Relaxed crystal structures

InAl2N3 (Cm), relaxed in r2SCAN+rVV10:
{"group": "Cm", "cell": {"a": 11.952, "b": 3.228, "c": 7.722, "beta": 105.34}, "sites": [["In", "2a", 0, 0, 0], ["In", "2a", 0.3275, 0, 0.6552], ["Al", "2a", 0.0545, 0, 0.5951], ["Al", "2a", 0.3804, 0, 0.2741], ["Al", "2a", 0.6584, 0, 0.327], ["Al", "2a", 0.7165, 0, 0.9411], ["N", "2a", 0.1299, 0, 0.8532], ["N", "2a", 0.1664, 0, 0.4593], ["N", "2a", 0.4651, 0, 0.5255], ["N", "2a", 0.509, 0, 0.1753], ["N", "2a", 0.7831, 0, 0.2036], ["N", "2a", 0.8339, 0, 0.8279]]}
